Relaxed crystal structures

GdAuGa2 (Cmcm), relaxed in r2SCAN:
{"group": "Cmcm", "cell": {"a": 4.515, "b": 10.362, "c": 6.623}, "sites": [["Gd", "4c", 0, 0.0932, 0.25], ["Au", "4c", 0, 0.7987, 0.25], ["Ga", "8f", 0, 0.3803, 0.0526]]}

GdAuAl2 (Cmcm), relaxed in r2SCAN:
{"group": "Cmcm", "cell": {"a": 4.437, "b": 10.395, "c": 6.795}, "sites": [["Gd", "4c", 0, 0.0785, 0.25], ["Au", "4c", 0, 0.7921, 0.25], ["Al", "8f", 0, 0.3701, 0.0525]]}

GdCuZn2 (Cmcm), relaxed in r2SCAN:
{"group": "Cmcm", "cell": {"a": 4.235, "b": 9.615, "c": 6.869}, "sites": [["Gd", "4c", 0, 0.0734, 0.25], ["Cu", "4c", 0, 0.7835, 0.25], ["Zn", "8f", 0, 0.3612, 0.0598]]}

GdCuGa2 (Cmcm), relaxed in r2SCAN:
{"group": "Cmcm", "cell": {"a": 4.337, "b": 10.103, "c": 6.526}, "sites": [["Gd", "4c", 0, 0.0899, 0.25], ["Cu", "4c", 0, 0.7966, 0.25], ["Ga", "8f", 0, 0.3728, 0.0546]]}

GdCuGa2 (Cmcm), relaxed in BEEF-vdW:
{"group": "Cmcm", "cell": {"a": 4.428, "b": 10.255, "c": 6.636}, "sites": [["Gd", "4c", 0, 0.0908, 0.25], ["Cu", "4c", 0, 0.7978, 0.25], ["Ga", "8f", 0, 0.3733, 0.0529]]}

GdPtGa2 (Cmcm), relaxed in r2SCAN:
{"group": "Cmcm", "cell": {"a": 4.393, "b": 10.215, "c": 6.637}, "sites": [["Gd", "4c", 0, 0.0858, 0.25], ["Pt", "4c", 0, 0.7976, 0.25], ["Ga", "8f", 0, 0.3689, 0.0542]]}

GdPtIn2 (Cmcm), relaxed in r2SCAN:
{"group": "Cmcm", "cell": {"a": 4.478, "b": 10.575, "c": 7.527}, "sites": [["Gd", "4c", 0, 0.074, 0.25], ["Pt", "4c", 0, 0.7884, 0.25], ["In", "8f", 0, 0.3619, 0.05]]}

GdPtAl2 (Cmcm), relaxed in r2SCAN:
{"group": "Cmcm", "cell": {"a": 4.225, "b": 10.534, "c": 6.978}, "sites": [["Gd", "4c", 0, 0.0657, 0.25], ["Pt", "4c", 0, 0.7857, 0.25], ["Al", "8f", 0, 0.3474, 0.055]]}
